Relaxed surfaces of Ca2ZnGe3 (Fddd)

Miller indices refer to the conventional cell with roughly a = 8.5 Å, b = 14.7 Å, c = 17.0 Å. A slab's termination, or an adsorbate's site, needn't be the most stable one. Unless it was free, the lattice is the bulk crystal's, which may come from another functional.

A (011) slab (16 Ca, 24 Ge and 8 Zn atoms), relaxed in r2SCAN with the first 24 atoms held:
48
Lattice="8.3541 0 0 0 11.3704 0 0 0 24.6503" pbc="T T F"
Ge 7.31 0.093 10.434
Ge 5.221 5.778 10.434
Zn 3.133 0.124 10.472
Zn 1.044 5.809 10.472
Ca 7.31 3.337 10.936
Ca 5.221 9.022 10.936
Ca 3.133 3.315 10.954
Ca 1.044 9 10.954
Ge 5.2 1.087 11.224
Ge 7.331 6.772 11.224
Ge 1.066 0.676 11.562
Ge 3.111 6.361 11.562
Ge 1.066 2.62 13.088
Ge 3.111 8.305 13.088
Ge 5.2 2.208 13.426
Ge 7.331 7.894 13.426
Ca 5.221 5.643 13.714
Ca 1.044 5.666 13.696
Ca 7.31 11.329 13.714
Ca 3.133 11.351 13.696
Zn 3.133 3.172 14.179
Ge 7.31 3.203 14.216
Zn 1.044 8.857 14.179
Ge 5.221 8.888 14.216
Ge 7.322 3.298 7.723
Ge 5.21 8.983 7.723
Ge 3.116 3.252 7.783
Ge 1.061 8.938 7.783
Ca 5.219 1.041 8.064
Ca 7.312 6.726 8.064
Ca 1.037 1.031 8.159
Ca 3.14 6.716 8.159
Zn 5.226 4.191 8.583
Ge 1.039 4.272 8.585
Zn 7.305 9.876 8.583
Ge 3.138 9.958 8.585
Ge 3.138 4.708 16.065
Zn 7.305 4.79 16.068
Ge 1.039 10.393 16.065
Zn 5.226 10.475 16.068
Ca 1.037 2.265 16.492
Ca 3.14 7.95 16.492
Ca 5.219 2.254 16.586
Ca 7.312 7.94 16.586
Ge 3.116 0.043 16.867
Ge 1.061 5.728 16.867
Ge 5.21 5.683 16.928
Ge 7.322 11.368 16.928

A (011) slab (16 Ca, 24 Ge and 8 Zn atoms), relaxed in r2SCAN with the first 24 atoms held:
48
Lattice="8.3541 0 0 0 11.3704 0 0 0 24.3798" pbc="T T F"
Ge 7.288 1.521 10.164
Ge 5.243 7.207 10.164
Ge 3.154 1.11 10.502
Ge 1.023 6.795 10.502
Ca 3.133 4.545 10.79
Ca 7.31 4.567 10.772
Ca 1.044 10.23 10.79
Ca 5.221 10.252 10.772
Ge 1.044 2.104 11.292
Zn 5.221 2.073 11.254
Ge 3.133 7.789 11.292
Zn 7.31 7.758 11.254
Zn 1.044 3.612 13.126
Ge 5.221 3.581 13.088
Zn 3.133 9.297 13.126
Ge 7.31 9.266 13.088
Ca 3.133 1.118 13.608
Ca 7.31 1.14 13.59
Ca 1.044 6.803 13.608
Ca 5.221 6.826 13.59
Ge 7.331 4.575 13.878
Ge 5.2 10.26 13.878
Ge 3.111 4.164 14.216
Ge 1.066 9.849 14.216
Zn 7.319 4.215 7.543
Ge 3.14 4.52 7.543
Zn 5.212 9.901 7.543
Ge 1.037 10.206 7.543
Ca 5.16 2.145 7.998
Ca 7.372 7.83 7.998
Ca 1.107 2.137 8.066
Ca 3.07 7.822 8.066
Ge 1.027 5.493 8.332
Ge 3.15 11.178 8.332
Ge 5.241 5.365 8.477
Ge 7.29 11.05 8.477
Ge 1.064 0.32 15.903
Ge 3.113 6.006 15.903
Ge 5.204 0.192 16.048
Ge 7.327 5.878 16.048
Ca 5.284 3.548 16.314
Ca 7.247 9.233 16.314
Ca 0.983 3.54 16.382
Ca 3.195 9.225 16.382
Ge 7.317 1.165 16.837
Zn 3.142 1.47 16.837
Ge 5.214 6.85 16.837
Zn 1.035 7.155 16.837

A (113) slab (24 Ca, 36 Ge and 12 Zn atoms), relaxed in r2SCAN with the first 27 atoms held:
72
Lattice="8.3427 0 0 -2.0686 13.957 0 0 0 28.498" pbc="T T F"
Ge 2.069 13.528 11.887
Ca 0.006 2.787 12.061
Ca 4.177 2.834 12.118
Ge 0.045 6.049 12.292
Ge 4.167 6.22 12.497
Ge 6.257 4.945 12.843
Zn 2.1 5.126 13.04
Ca 6.268 8.378 13.221
Ge 2.087 11.458 13.22
Ca 2.097 8.407 13.256
Ge 6.308 11.623 13.429
Zn 0.02 10.699 14.177
Ge 2.098 3.103 14.335
Ca 2.086 0.005 14.371
Ge 4.177 10.854 14.395
Ca 4.188 13.952 14.358
Zn 6.254 3.258 14.552
Ge -0.033 2.334 15.3
Ge 4.187 2.499 15.509
Ca 0.006 5.579 15.509
Ca 4.177 5.55 15.473
Zn 4.174 8.832 15.689
Ge 0.018 9.012 15.886
Ge 2.107 7.738 16.233
Ge 6.229 7.908 16.437
Ca 2.097 11.123 16.611
Ca 6.268 11.17 16.669
Ca 4.154 8.848 7.642
Ca 0.058 8.871 7.618
Ge 4.189 11.942 7.794
Ge 0.022 11.952 7.797
Ge 2.11 10.89 8.637
Zn 6.274 10.895 8.573
Ca -0.006 0.094 8.679
Ca 4.176 0.089 8.697
Ge 0.002 3.432 8.857
Ge 4.177 3.446 8.899
Ge 2.087 2.387 9.612
Zn 6.261 2.408 9.594
Ge 6.29 8.538 9.608
Zn 2.099 8.569 9.656
Ca 2.088 5.524 9.812
Ca 6.269 5.497 9.853
Ge 4.184 8.16 10.922
Ca 0.017 11.153 10.921
Ge 0.034 8.148 10.965
Ca 4.191 11.201 10.988
Zn 2.079 0.548 11.17
Ge 6.257 0.598 11.229
Ge 6.294 13.44 11.822
Ge 4.172 0.252 16.62
Ge -0.008 0.281 16.685
Ca 2.046 2.948 17.576
Ca 6.286 2.944 17.635
Ge 0.028 13.855 17.976
Zn 4.163 13.881 18.01
Ge 6.241 6.147 18.185
Ge 2.107 6.224 18.239
Ge 0.015 5.048 18.731
Zn 4.154 4.984 18.712
Ca 0.001 8.405 18.955
Ca 4.194 8.443 19.005
Zn 0.013 11.541 19.017
Ge 4.186 11.549 18.982
Ge 2.095 10.492 19.778
Ge 6.277 10.512 19.824
Zn -0.008 2.893 19.989
Ge 4.176 3.003 20.123
Ca 6.25 13.613 20.241
Ge 2.132 1.669 20.347
Ge 6.223 1.66 20.34
Ca 2.127 13.568 20.272

A (133) slab (32 Ca, 48 Ge and 16 Zn atoms), relaxed in r2SCAN with the first 40 atoms held:
96
Lattice="11.3704 0 0 4.5868 13.7166 0 0 0 29.4011" pbc="T T F"
Ge 8.168 1.68 11.757
Ca 5.705 3.799 12.131
Ca 8.033 10.646 12.157
Ge 3.065 5.935 12.416
Ge 4.598 10.548 12.429
Zn 2.514 3.603 12.572
Zn 5.562 12.742 12.583
Ca 11.39 5.707 12.98
Ca 13.741 12.546 13.023
Zn 6.66 0.934 13.432
Zn 8.199 5.511 13.421
Ge 9.162 7.705 13.574
Ge 10.695 12.319 13.588
Ca 5.727 7.608 13.846
Ca 3.469 0.738 13.873
Ge 1.006 2.857 14.247
Ge 2.483 7.404 14.305
Ge 0.423 0.471 14.419
Ge 3.477 9.653 14.441
Ca 9.132 2.653 14.705
Ca 11.412 9.516 14.696
Ge 5.697 2.516 14.96
Ge 8.751 11.698 14.982
Ge 6.691 4.765 15.096
Ge 8.168 9.312 15.154
Ca 5.705 11.431 15.528
Ca 3.446 4.561 15.555
Ge 11.382 4.464 15.827
Ge 14.436 13.567 15.813
Zn 12.345 6.658 15.98
Zn 13.884 11.235 15.969
Ca 9.154 6.462 16.421
Ca 11.39 13.339 16.378
Zn 6.66 8.566 16.829
Zn 8.199 13.143 16.818
Ge 4.575 1.621 16.972
Ge 6.108 6.234 16.985
Ca 1.14 1.523 17.244
Ca 3.469 8.37 17.27
Ge 12.376 10.489 17.644
Ge 7.279 5.855 7.653
Ge 8.048 8.069 7.697
Ca 4.73 7.97 8.081
Ge 13.079 7.697 8.485
Ge 13.807 9.979 8.471
Ca 10.394 9.793 8.705
Ca 8.052 3.086 8.877
Ge 4.915 2.752 9.131
Zn 5.502 5.07 9.143
Zn 7.135 9.795 9.164
Ge 8.086 12.002 9.164
Ca 2.334 4.871 9.524
Ca 4.633 11.831 9.535
Ge 9.088 0.263 9.94
Ge 10.585 4.578 9.957
Zn 11.303 6.925 9.981
Zn 12.853 11.676 9.971
Ca 5.728 0.058 10.317
Ca 8.122 6.788 10.542
Ge 7.085 13.461 10.847
Ge 3.302 2.091 10.867
Ge 5.688 8.94 10.933
Ge 4.935 6.603 10.966
Ca 11.391 1.892 11.269
Ca 13.702 8.763 11.42
Ge 11.227 10.91 11.623
Ge 10.501 8.543 11.66
Ge 9.044 3.986 11.793
Ge 11.5 8.183 17.608
Ge 10.043 3.625 17.741
Ge 9.317 1.259 17.778
Ca 6.842 3.406 17.981
Ca 9.153 10.277 18.133
Ge 4.239 5.566 18.435
Ge 3.485 3.229 18.468
Ge 5.872 10.078 18.534
Ge 6.675 12.424 18.554
Ca 12.422 5.381 18.859
Ca 14.816 12.111 19.084
Zn 7.691 0.493 19.43
Zn 9.241 5.244 19.42
Ge 9.959 7.591 19.444
Ge 11.456 11.906 19.461
Ca 4.54 0.338 19.866
Ca 6.84 7.298 19.878
Ge 1.088 0.167 20.237
Zn 2.038 2.374 20.237
Zn 3.672 7.099 20.258
Ge 4.258 9.417 20.27
Ca 12.492 9.083 20.525
Ca 10.15 2.376 20.696
Ge 6.737 2.19 20.93
Ge 7.465 4.472 20.917
Ca 4.444 4.199 21.32
Ge 12.496 4.1 21.704
Ge 13.265 6.314 21.748
